Relaxed structures from a DFT study of these cases:
- tetrakis(dimethylamido)hafnium adsorbed on a full inhibitor layer of pyrrole (bound by pyrrole + OH* → C4H4N* + H2O; 3.3 per nm²) on amorphous HfO2 with 6.7 OH per nm²
- the reaction Hf(NMe2)4 → HfC8H24N4(H)* (in which the surface's O-H bond parts, with what it took from the surface in brackets; Hf(NMe2)4 = tetrakis(dimethylamido)hafnium) at a full inhibitor layer of pyrrole (bound by pyrrole + OH* → C4H4N* + H2O; 3.3 per nm²) on amorphous HfO2 with 6.7 OH per nm²
- the reaction O-H* + Hf(NMe2)4 → O-Hf(NMe2)3* + HNMe2 (Hf(NMe2)4 = tetrakis(dimethylamido)hafnium) at a full inhibitor layer of pyrrole (bound by pyrrole + OH* → C4H4N* + H2O; 3.3 per nm²) on amorphous HfO2 with 6.7 OH per nm²
- the reaction [C4H4N]* + Hf(NMe2)4 → NMe2* + [C4H4N]Hf(NMe2)3 (Hf(NMe2)4 = tetrakis(dimethylamido)hafnium) at a full inhibitor layer of pyrrole (bound by pyrrole + OH* → C4H4N* + H2O; 3.3 per nm²) on amorphous HfO2 with 6.7 OH per nm²
- tetrakis(dimethylamido)hafnium adsorbed on a full inhibitor layer of pyrrole (bound by pyrrole + OH* → C4H4N* + H2O; 3.3 per nm²), less one molecule per cell, on amorphous HfO2 with 6.7 OH per nm²
- the reaction Hf(NMe2)4 → HfC8H24N4(H)* (in which the surface's O-H bond parts, with what it took from the surface in brackets; Hf(NMe2)4 = tetrakis(dimethylamido)hafnium) at a full inhibitor layer of pyrrole (bound by pyrrole + OH* → C4H4N* + H2O; 3.3 per nm²), less one molecule per cell, on amorphous HfO2 with 6.7 OH per nm²
- the reaction O-H* + Hf(NMe2)4 → O-Hf(NMe2)3* + HNMe2 (Hf(NMe2)4 = tetrakis(dimethylamido)hafnium) at a full inhibitor layer of pyrrole (bound by pyrrole + OH* → C4H4N* + H2O; 3.3 per nm²), less one molecule per cell, on amorphous HfO2 with 6.7 OH per nm²
- the reaction [C4H4N]* + Hf(NMe2)4 → NMe2* + [C4H4N]Hf(NMe2)3 (Hf(NMe2)4 = tetrakis(dimethylamido)hafnium) at a full inhibitor layer of pyrrole (bound by pyrrole + OH* → C4H4N* + H2O; 3.3 per nm²), less one molecule per cell, on amorphous HfO2 with 6.7 OH per nm²

They can include metastable forms and reference structures, such as a clean host or a free molecule. Learned potentials proposed many of the starting structures, and made any amorphous part.

A slab (C12H23Hf28N3O60), relaxed in r2SCAN+rVV10 with the first 49 atoms held:
126
Lattice="11.0452 0 0 -0.3012 10.8186 0 0 0 30" pbc="T T F"
H 3.936 6.808 6
O 4.147 7.473 6.655
H 0.503 1.544 7.021
H 2.618 3.776 7.005
O 1.034 0.885 7.479
O 1.971 3.436 7.627
H 6.892 8.544 7.691
O 1.544 9.102 7.87
O 9.528 8.735 8.066
Hf 3.057 7.979 8.209
H 4.377 10.627 8.22
O 2.018 6.307 8.3
O 4.565 9.685 8.312
O 6.901 8.257 8.61
Hf -0.088 9.996 8.559
O 10.165 4.413 8.75
Hf 2.333 1.742 8.914
O 4.261 1.958 8.916
Hf 1.026 4.792 8.981
H 6.879 6.044 8.958
O 9.872 0.572 9.287
O 6.962 5.309 9.578
O 7.571 2.533 9.751
Hf 8.725 8.243 9.782
O 1.72 0.124 9.932
Hf 5.617 9.168 10.042
O 1.548 3.061 10.13
Hf 8.717 4.309 10.109
O 3.958 7.954 10.117
Hf 5.618 2.347 10.356
O 9.403 6.454 10.389
O 10.53 9.066 10.431
O 5.564 0.263 10.567
Hf 8.797 1.012 10.78
O 7.66 9.826 10.836
O 0.983 5.385 10.872
O 5.046 4.194 10.951
O 6.887 7.56 10.973
O 9.74 2.813 11.216
Hf 6.206 5.764 11.69
O 1.466 8.172 11.661
Hf 0.733 10.249 11.7
Hf -0.152 6.857 11.828
Hf 0.517 3.438 11.92
O 7.726 4.499 11.956
O 4.279 2.079 12.061
O 6.846 1.814 12.203
Hf 3.387 7.977 12.179
O 5.192 9.052 12.168
O 9.985 0.182 12.245
O 1.016 1.504 12.348
O 4.191 6.154 12.365
O 10.27 5.037 12.607
O 2.825 10.19 12.59
Hf 5.099 0.298 12.691
Hf 7.375 8.722 12.733
Hf 4.021 3.974 12.787
O 9.401 8.124 12.785
O 2.037 4.145 13.175
O 6.848 6.855 13.386
O 6.63 10.436 13.549
Hf 7.407 3.172 13.578
O 5.779 4.356 13.618
O 0.451 9.898 13.712
O 0.38 6.85 13.911
Hf 10.789 1.078 13.98
O -0.034 3.158 14.238
O 8.855 1.789 14.258
O 3.026 8.088 14.267
O 3.772 2.808 14.518
Hf 10.252 5.132 14.591
O 4.402 0.196 14.699
Hf 10.137 8.599 14.733
O 8.257 4.728 14.836
Hf 2.219 10.094 14.789
O 7.903 8.714 14.895
H 4.807 7.569 15.049
O 1.557 1.203 15.051
O 6.528 1.885 15.129
Hf 1.905 3.341 15.13
Hf 7.925 0.217 15.153
Hf 7.461 6.667 15.271
O 9.616 10.527 15.316
O 3.303 5.268 15.39
Hf 1.876 6.824 15.408
O 9.479 6.831 15.612
O 5.415 7.187 15.706
O 0.798 5.028 15.844
O 0.896 8.587 15.832
Hf 4.676 1.837 15.947
H 6.373 3.754 16.361
O 5.461 3.705 16.674
O 2.958 2.826 16.897
Hf 4.591 5.621 16.853
N 2.678 10.411 16.973
N 7.4 0.054 17.22
O 6.771 5.957 17.151
O 2.985 7.043 17.174
H 4.811 10.42 17.271
C 4.166 0.047 17.568
H 7.168 8.761 17.578
H 0.654 10.51 17.576
H 7.324 2.146 17.698
H 7.294 5.396 17.729
H 2.64 2.514 17.755
H 2.931 7.776 17.795
C 1.684 10.708 17.839
C 7.133 9.747 18.016
C 7.324 1.137 18.081
C 3.87 0.579 18.833
N 4.202 5.171 18.904
C 2.482 0.503 18.99
H 2.093 5.543 18.993
C 7.075 10.104 19.345
C 7.314 0.699 19.387
C 2.935 5.046 19.448
H 4.591 0.969 19.533
H 6.096 4.346 19.491
C 5.042 4.427 19.71
H 1.903 0.846 19.833
H 7.07 9.427 20.185
H 7.262 1.323 20.266
C 2.979 4.248 20.567
C 4.332 3.855 20.739
H 2.143 3.996 21.201
H 4.738 3.241 21.529

A slab (C20H47Hf29N7O60), relaxed in r2SCAN+rVV10 with the first 49 atoms held:
163
Lattice="11.0452 0 0 -0.3012 10.8186 0 0 0 32.5" pbc="T T F"
H 3.936 6.808 6
O 4.147 7.473 6.655
H 0.503 1.544 7.021
H 2.618 3.776 7.005
O 1.034 0.885 7.479
O 1.971 3.436 7.627
H 6.892 8.544 7.691
O 1.544 9.102 7.869
O 9.528 8.735 8.066
Hf 3.057 7.979 8.209
H 4.377 10.627 8.22
O 2.018 6.307 8.3
O 4.565 9.685 8.312
O 6.901 8.257 8.61
Hf -0.088 9.996 8.559
O 10.165 4.413 8.75
Hf 2.333 1.742 8.914
O 4.261 1.958 8.916
Hf 1.026 4.792 8.981
H 6.879 6.044 8.958
O 9.872 0.572 9.287
O 6.962 5.309 9.578
O 7.571 2.533 9.751
Hf 8.725 8.243 9.782
O 1.72 0.124 9.932
Hf 5.617 9.168 10.042
O 1.548 3.061 10.13
Hf 8.717 4.309 10.109
O 3.958 7.954 10.117
Hf 5.618 2.347 10.356
O 9.403 6.454 10.389
O 10.53 9.066 10.431
O 5.564 0.263 10.567
Hf 8.797 1.012 10.78
O 7.66 9.826 10.836
O 0.983 5.385 10.872
O 5.046 4.194 10.951
O 6.887 7.56 10.973
O 9.74 2.813 11.216
Hf 6.206 5.764 11.69
O 1.466 8.172 11.661
Hf 0.733 10.249 11.7
Hf -0.152 6.857 11.828
Hf 0.517 3.438 11.92
O 7.726 4.499 11.956
O 4.279 2.079 12.061
O 6.846 1.814 12.203
Hf 3.387 7.977 12.179
O 5.192 9.052 12.168
O 9.994 0.188 12.234
O 1.023 1.509 12.344
O 4.178 6.146 12.359
O 10.274 5.035 12.577
O 2.821 10.181 12.588
Hf 5.105 0.294 12.688
Hf 4.001 3.981 12.761
O 9.385 8.102 12.793
Hf 7.356 8.713 12.767
O 2.026 4.189 13.198
O 6.798 6.857 13.392
Hf 7.379 3.186 13.583
O 5.754 4.346 13.615
O 6.608 10.436 13.605
O 0.436 9.88 13.701
O 0.382 6.848 13.923
Hf 10.787 1.074 13.966
O -0.041 3.158 14.235
O 8.83 1.782 14.258
O 3.024 8.076 14.268
O 3.755 2.866 14.518
Hf 10.269 5.144 14.553
O 4.375 0.233 14.676
O 8.286 4.739 14.707
Hf 10.126 8.561 14.735
Hf 2.204 10.091 14.757
O 7.901 8.676 14.922
O 1.557 1.188 15.019
H 4.819 7.555 15.133
Hf 7.932 0.259 15.197
O 6.502 1.897 15.244
Hf 1.888 3.366 15.156
Hf 7.431 6.596 15.286
O 9.602 10.514 15.269
Hf 1.931 6.817 15.463
O 3.311 5.281 15.633
O 9.472 6.791 15.653
O 5.433 7.163 15.775
O 0.882 8.583 15.84
Hf 4.6 1.866 15.937
O 0.777 5.035 15.871
H 8.332 3.504 16.64
O 2.783 2.61 16.893
H 9.988 2.916 16.898
H 6.23 3.719 16.883
N 2.74 10.358 16.928
O 5.273 3.64 17.001
Hf 4.643 5.712 17.138
O 6.897 5.658 17.06
H 4.875 10.375 17.1
O 3.04 7.23 17.199
N 7.937 0.344 17.389
C 9.103 3.345 17.387
H 9.842 5.249 17.375
H 9.581 10.301 17.506
C 3.945 10.764 17.507
H 3.028 8.121 17.571
H 0.749 10.396 17.621
H 2.848 3.1 17.73
H 6.41 8.341 17.711
C 1.788 10.55 17.869
H 10.597 7.252 17.952
H 6.207 1.398 18.091
H 8.76 2.639 18.14
N 9.44 4.608 18.063
C 8.782 10.765 18.054
C 7.142 0.929 18.344
H 0.345 3.92 18.552
H 4.921 8.762 18.561
C 5.88 8.246 18.662
H 10.354 8.811 18.734
C 4.012 0.305 18.845
N 3.378 4.88 18.78
C 10.332 7.731 18.896
C 10.503 4.328 19.045
Hf 7.673 5.878 18.964
N 5.654 6.835 19.04
C 2.639 0.194 19.06
H 4.377 3.021 19.133
H 2.041 6.489 19.158
C 9.012 0.284 19.386
N 9.043 7.282 19.364
H 6.448 8.799 19.42
C 3.662 3.735 19.505
C 2.432 5.552 19.514
H 4.765 0.581 19.567
C 7.752 0.9 19.578
H 10.785 5.238 19.56
H 0.07 7.504 19.635
H 10.129 3.601 19.765
H 2.095 0.455 19.954
H 9.781 0.123 20.126
H 5.936 3.559 20.295
H 4.067 7.44 20.315
C 4.998 6.863 20.353
H 7.347 1.286 20.499
H 8.449 8.983 20.485
C 8.658 7.919 20.618
C 2.919 3.694 20.666
N 7.616 4.765 20.675
C 2.135 4.869 20.676
H 4.754 5.859 20.692
H 7.749 7.457 21.031
C 6.584 3.853 21.118
H 5.639 7.344 21.107
H 2.941 2.912 21.411
H 1.427 5.172 21.433
H 9.414 5.577 21.443
H 9.442 7.802 21.379
H 7.023 2.948 21.554
C 8.589 4.933 21.744
H 5.945 4.306 21.89
H 9.015 3.962 22.033
H 8.126 5.364 22.645

A slab (C18H40Hf29N6O60), relaxed in r2SCAN+rVV10 with the first 49 atoms held:
153
Lattice="11.0452 0 0 -0.3012 10.8186 0 0 0 32.5" pbc="T T F"
H 3.936 6.808 6
O 4.147 7.473 6.655
H 0.503 1.544 7.021
H 2.618 3.776 7.005
O 1.034 0.885 7.479
O 1.971 3.436 7.627
H 6.892 8.544 7.691
O 1.544 9.102 7.869
O 9.528 8.735 8.066
Hf 3.057 7.979 8.209
H 4.377 10.627 8.22
O 2.018 6.307 8.3
O 4.565 9.685 8.312
O 6.901 8.257 8.61
Hf -0.088 9.996 8.559
O 10.165 4.413 8.75
Hf 2.333 1.742 8.914
O 4.261 1.958 8.916
Hf 1.026 4.792 8.981
H 6.879 6.044 8.958
O 9.872 0.572 9.287
O 6.962 5.309 9.578
O 7.571 2.533 9.751
Hf 8.725 8.243 9.782
O 1.72 0.124 9.932
Hf 5.617 9.168 10.042
O 1.548 3.061 10.13
Hf 8.717 4.309 10.109
O 3.958 7.954 10.117
Hf 5.618 2.347 10.356
O 9.403 6.454 10.389
O 10.53 9.066 10.431
O 5.564 0.263 10.567
Hf 8.797 1.012 10.78
O 7.66 9.826 10.836
O 0.983 5.385 10.872
O 5.046 4.194 10.951
O 6.887 7.56 10.973
O 9.74 2.813 11.216
Hf 6.206 5.764 11.69
O 1.466 8.172 11.661
Hf 0.733 10.249 11.7
Hf -0.152 6.857 11.828
Hf 0.517 3.438 11.92
O 7.726 4.499 11.956
O 4.279 2.079 12.061
O 6.846 1.814 12.203
Hf 3.387 7.977 12.179
O 5.192 9.052 12.168
O 10.012 0.184 12.217
O 1.038 1.51 12.346
O 4.18 6.149 12.357
O 10.27 5.036 12.595
O 2.827 10.178 12.594
Hf 5.114 0.297 12.693
Hf 3.995 3.984 12.753
O 9.382 8.115 12.788
Hf 7.353 8.717 12.773
O 2.019 4.19 13.188
O 6.808 6.85 13.401
Hf 7.375 3.191 13.586
O 5.751 4.352 13.608
O 6.612 10.436 13.62
O 0.449 9.876 13.7
O 0.379 6.849 13.915
Hf 10.797 1.064 13.951
O 8.839 1.772 14.218
O -0.048 3.14 14.228
O 3.033 8.076 14.272
O 3.741 2.86 14.491
Hf 10.254 5.127 14.577
O 4.373 0.244 14.678
Hf 10.122 8.562 14.726
O 8.269 4.704 14.776
Hf 2.216 10.086 14.762
O 7.892 8.667 14.93
O 1.553 1.178 15.036
Hf 1.875 3.336 15.136
H 4.825 7.585 15.136
Hf 7.956 0.301 15.201
O 6.506 1.903 15.201
O 9.605 10.504 15.239
Hf 7.436 6.6 15.29
Hf 1.897 6.816 15.427
O 3.33 5.293 15.571
O 9.467 6.787 15.607
O 0.8 5.02 15.838
O 5.425 7.194 15.794
O 0.888 8.577 15.834
Hf 4.618 1.902 15.92
H 6.293 3.752 16.816
O 2.81 2.649 16.877
O 5.332 3.684 16.902
N 2.77 10.322 16.947
H 10.322 1.104 17.105
Hf 4.571 5.696 17.07
O 6.875 5.75 17.131
H 4.885 10.472 17.062
O 2.935 7.127 17.233
N 8.231 0.652 17.361
C 4.253 0.037 17.469
H 8.144 8.539 17.518
H 2.926 3.22 17.659
H 2.867 7.976 17.685
H 9.899 8.384 17.738
H 0.802 10.216 17.711
C 9.5 1 17.795
H 5.867 8.551 17.797
C 1.83 10.489 17.905
C 8.944 8.54 18.265
H 6.43 0.282 18.443
C 7.461 0.572 18.494
N 3.463 4.686 18.713
H 1.561 5.656 18.747
H 4.395 8.807 18.739
H 8.962 9.532 18.719
C 4.022 0.471 18.787
C 5.409 8.4 18.777
C 2.669 0.265 19.045
Hf 7.294 6.131 19.042
N 5.365 6.977 19.127
C 9.526 1.109 19.167
C 2.225 4.971 19.251
N 8.731 7.514 19.269
H 5.041 3.392 19.371
H 9.488 4.86 19.394
H 4.747 0.892 19.466
H 5.963 8.989 19.518
C 8.213 0.829 19.621
C 4.061 3.791 19.586
H 10.395 1.35 19.761
H 2.128 0.549 19.934
H 10.757 7.417 19.879
H 9.113 3.25 19.989
C 9.017 4.31 20.228
H 3.593 7.217 20.257
C 9.754 7.594 20.297
C 2.037 4.269 20.422
N 7.619 4.698 20.403
C 4.621 6.864 20.393
H 7.866 0.793 20.643
C 3.22 3.519 20.643
H 4.57 5.831 20.732
H 9.759 8.593 20.751
H 1.153 4.287 21.041
H 9.615 4.537 21.121
H 9.578 6.863 21.087
H 5.086 7.483 21.172
H 6.949 2.889 21.255
H 3.423 2.847 21.464
C 6.974 3.966 21.467
H 5.948 4.307 21.602
H 7.512 4.105 22.415

A slab (C20H47Hf29N7O60), relaxed in r2SCAN+rVV10 with the first 49 atoms held:
163
Lattice="11.0452 0 0 -0.3012 10.8186 0 0 0 32.5" pbc="T T F"
H 3.936 6.808 6
O 4.147 7.473 6.655
H 0.503 1.544 7.021
H 2.618 3.776 7.005
O 1.034 0.885 7.479
O 1.971 3.436 7.627
H 6.892 8.544 7.691
O 1.544 9.102 7.869
O 9.528 8.735 8.066
Hf 3.057 7.979 8.209
H 4.377 10.627 8.22
O 2.018 6.307 8.3
O 4.565 9.685 8.312
O 6.901 8.257 8.61
Hf -0.088 9.996 8.559
O 10.165 4.413 8.75
Hf 2.333 1.742 8.914
O 4.261 1.958 8.916
Hf 1.026 4.792 8.981
H 6.879 6.044 8.958
O 9.872 0.572 9.287
O 6.962 5.309 9.578
O 7.571 2.533 9.751
Hf 8.725 8.243 9.782
O 1.72 0.124 9.932
Hf 5.617 9.168 10.042
O 1.548 3.061 10.13
Hf 8.717 4.309 10.109
O 3.958 7.954 10.117
Hf 5.618 2.347 10.356
O 9.403 6.454 10.389
O 10.53 9.066 10.431
O 5.564 0.263 10.567
Hf 8.797 1.012 10.78
O 7.66 9.826 10.836
O 0.983 5.385 10.872
O 5.046 4.194 10.951
O 6.887 7.56 10.973
O 9.74 2.813 11.216
Hf 6.206 5.764 11.69
O 1.466 8.172 11.661
Hf 0.733 10.249 11.7
Hf -0.152 6.857 11.828
Hf 0.517 3.438 11.92
O 7.726 4.499 11.956
O 4.279 2.079 12.061
O 6.846 1.814 12.203
Hf 3.387 7.977 12.179
O 5.192 9.052 12.168
O 9.985 0.185 12.248
O 1.015 1.507 12.356
O 4.18 6.147 12.366
O 10.281 5.033 12.599
O 2.819 10.194 12.592
Hf 5.103 0.296 12.685
Hf 7.37 8.706 12.744
Hf 4.019 3.977 12.779
O 9.401 8.113 12.784
O 2.038 4.15 13.185
O 6.83 6.851 13.373
Hf 7.405 3.176 13.593
O 5.772 4.343 13.632
O 6.625 10.439 13.556
O 0.442 9.895 13.709
O 0.386 6.852 13.912
Hf 10.784 1.076 13.986
O 3.013 8.094 14.25
O 8.843 1.771 14.27
O -0.029 3.158 14.261
O 3.778 2.828 14.53
Hf 10.263 5.142 14.58
O 4.396 0.205 14.697
Hf 10.129 8.588 14.732
O 8.295 4.715 14.767
Hf 2.211 10.096 14.769
O 7.92 8.728 14.885
H 4.782 7.702 14.993
O 1.558 1.191 15.058
Hf 1.906 3.359 15.145
Hf 7.926 0.183 15.162
O 6.538 1.878 15.219
Hf 7.452 6.628 15.288
O 9.626 10.528 15.337
Hf 1.899 6.818 15.411
O 3.3 5.25 15.466
O 9.484 6.825 15.631
O 5.401 7.32 15.637
O 0.898 8.587 15.837
Hf 4.662 1.853 15.944
O 0.794 5.037 15.872
H 6.264 3.816 16.751
Hf 4.701 5.75 16.84
O 2.859 2.72 16.934
O 5.313 3.673 16.862
O 6.753 5.841 16.964
N 2.71 10.375 16.977
O 3.066 7.189 17.106
H 8.59 3.815 17.183
H 4.851 10.408 17.19
N 7.125 10.686 17.249
H 3.094 8.07 17.498
H 6.996 8.562 17.483
H 2.427 2.114 17.555
H 0.7 10.446 17.626
C 3.906 10.789 17.567
H 10.042 4.706 17.677
H 7.508 1.919 17.824
C 1.733 10.635 17.879
C 9.196 4.117 18.043
C 7.07 9.52 17.977
C 7.461 0.897 18.165
H 10.631 8.194 18.155
H 7.851 5.583 18.368
H 9.566 3.228 18.554
C 3.952 0.45 18.856
H 6.685 3.643 18.94
C 2.565 0.372 19.045
N 8.387 4.933 18.978
N 4.489 5.65 18.997
H 1.817 7.201 19.025
H 9.195 7.959 19.16
C 10.281 8.136 19.194
C 7.064 9.802 19.326
C 7.434 0.393 19.45
H 3.848 3.653 19.361
H 5.083 7.666 19.418
H 0.764 4.354 19.504
H 4.701 0.787 19.555
C 7.351 4.119 19.662
H 10.421 9.12 19.663
C 4.112 4.605 19.799
C 4.782 6.708 19.823
H 2.009 0.666 19.923
H 0.458 2.661 19.931
N -0.085 7.082 19.931
C 1.353 7.249 20.013
H 7 9.08 20.126
H 7.839 3.346 20.26
C 0.663 3.658 20.348
H 6.742 4.766 20.295
H 7.438 0.964 20.366
H 1.607 8.219 20.46
Hf 9.696 5.72 20.615
H 1.801 6.465 20.626
H 1.641 3.634 20.841
C 4.167 4.988 21.127
C 4.598 6.34 21.142
N 10.656 4.08 21.267
H 8.945 8.593 21.798
H 3.929 4.371 21.982
N 8.539 6.548 22.027
H 4.727 6.977 22.004
H 10.309 2.178 22.112
C 10.566 3.204 22.413
H 7.326 8.226 22.422
H 7.892 4.598 22.515
C 8.381 7.924 22.451
H 6.697 5.855 22.804
C 7.769 5.633 22.854
H 0.476 3.157 22.952
H 9.805 3.555 23.111
H 8.738 8.068 23.48
H 8.089 5.674 23.905

A slab (C20H47Hf29N7O60), relaxed in r2SCAN+rVV10 with the first 49 atoms held:
163
Lattice="11.0452 0 0 -0.3012 10.8186 0 0 0 32.5" pbc="T T F"
H 3.936 6.808 6
O 4.147 7.473 6.655
H 0.503 1.544 7.021
H 2.618 3.776 7.005
O 1.034 0.885 7.479
O 1.971 3.436 7.627
H 6.892 8.544 7.691
O 1.544 9.102 7.869
O 9.528 8.735 8.066
Hf 3.057 7.979 8.209
H 4.377 10.627 8.22
O 2.018 6.307 8.3
O 4.565 9.685 8.312
O 6.901 8.257 8.61
Hf -0.088 9.996 8.559
O 10.165 4.413 8.75
Hf 2.333 1.742 8.914
O 4.261 1.958 8.916
Hf 1.026 4.792 8.981
H 6.879 6.044 8.958
O 9.872 0.572 9.287
O 6.962 5.309 9.578
O 7.571 2.533 9.751
Hf 8.725 8.243 9.782
O 1.72 0.124 9.932
Hf 5.617 9.168 10.042
O 1.548 3.061 10.13
Hf 8.717 4.309 10.109
O 3.958 7.954 10.117
Hf 5.618 2.347 10.356
O 9.403 6.454 10.389
O 10.53 9.066 10.431
O 5.564 0.263 10.567
Hf 8.797 1.012 10.78
O 7.66 9.826 10.836
O 0.983 5.385 10.872
O 5.046 4.194 10.951
O 6.887 7.56 10.973
O 9.74 2.813 11.216
Hf 6.206 5.764 11.69
O 1.466 8.172 11.661
Hf 0.733 10.249 11.7
Hf -0.152 6.857 11.828
Hf 0.517 3.438 11.92
O 7.726 4.499 11.956
O 4.279 2.079 12.061
O 6.846 1.814 12.203
Hf 3.387 7.977 12.179
O 5.192 9.052 12.168
O 9.986 0.184 12.249
O 1.016 1.508 12.357
O 4.18 6.148 12.367
O 10.28 5.034 12.598
O 2.819 10.195 12.594
Hf 5.105 0.297 12.685
Hf 7.37 8.705 12.743
Hf 4.019 3.977 12.779
O 9.401 8.113 12.784
O 2.038 4.152 13.185
O 6.832 6.85 13.372
Hf 7.403 3.175 13.594
O 5.771 4.345 13.632
O 6.626 10.439 13.555
O 0.443 9.894 13.71
O 0.386 6.852 13.912
Hf 10.785 1.077 13.986
O 3.012 8.094 14.25
O 8.844 1.773 14.271
O -0.029 3.159 14.26
O 3.778 2.829 14.53
Hf 10.262 5.142 14.58
O 4.396 0.204 14.701
Hf 10.128 8.588 14.731
O 8.294 4.715 14.768
Hf 2.211 10.095 14.768
O 7.92 8.729 14.886
H 4.779 7.701 14.99
O 1.558 1.192 15.058
Hf 1.906 3.361 15.145
Hf 7.926 0.184 15.159
O 6.534 1.879 15.21
Hf 7.451 6.627 15.287
O 9.626 10.528 15.337
Hf 1.898 6.819 15.411
O 3.299 5.249 15.467
O 9.483 6.825 15.63
O 5.4 7.317 15.631
O 0.895 8.584 15.838
Hf 4.66 1.853 15.944
O 0.792 5.037 15.872
H 6.265 3.818 16.747
Hf 4.701 5.751 16.837
O 2.857 2.722 16.932
O 5.315 3.674 16.86
O 6.752 5.845 16.967
N 2.701 10.374 16.98
O 3.071 7.195 17.102
H 8.601 3.837 17.2
H 4.839 10.415 17.217
N 7.12 10.699 17.245
H 3.104 8.081 17.481
H 6.996 8.575 17.48
H 2.422 2.115 17.551
H 0.683 10.444 17.602
C 3.889 10.797 17.58
H 10.044 4.744 17.691
H 7.483 1.934 17.818
C 1.713 10.637 17.867
C 7.051 9.534 17.973
C 9.206 4.146 18.059
C 7.427 0.912 18.158
H 10.568 8.24 18.181
H 7.854 5.604 18.382
H 9.587 3.26 18.57
C 3.917 0.464 18.864
H 6.685 3.668 18.935
C 2.528 0.383 19.036
N 8.388 4.955 18.994
N 4.475 5.646 18.995
H 1.749 7.255 18.961
H 9.157 8.021 19.226
C 10.247 8.18 19.23
H 3.85 3.64 19.343
C 7.007 9.82 19.322
C 7.367 0.411 19.444
H 5.043 7.665 19.43
H 0.728 4.364 19.54
H 4.656 0.81 19.57
C 7.347 4.137 19.665
H 10.419 9.159 19.7
C 4.103 4.592 19.788
C 4.752 6.701 19.828
H 1.96 0.681 19.905
N -0.114 7.109 19.936
H 0.434 2.683 20.02
C 1.328 7.253 19.97
H 6.924 9.099 20.121
H 7.829 3.359 20.263
H 6.734 4.782 20.298
H 7.342 0.984 20.358
C 0.641 3.692 20.405
H 1.789 6.434 20.523
H 1.614 8.195 20.457
Hf 9.673 5.754 20.642
H 1.626 3.687 20.885
C 4.143 4.969 21.119
C 4.558 6.325 21.144
N 10.646 4.136 21.326
H 8.825 8.638 21.778
H 3.902 4.345 21.968
N 8.487 6.585 22.028
H 4.671 6.96 22.011
H 10.315 2.262 22.238
C 8.267 7.958 22.424
H 7.202 8.221 22.359
C 10.577 3.297 22.5
H 7.91 4.617 22.528
C 7.734 5.651 22.849
H 6.655 5.827 22.767
H 0.499 3.268 23.021
H 9.831 3.672 23.202
H 8.588 8.13 23.461
H 8.026 5.72 23.906
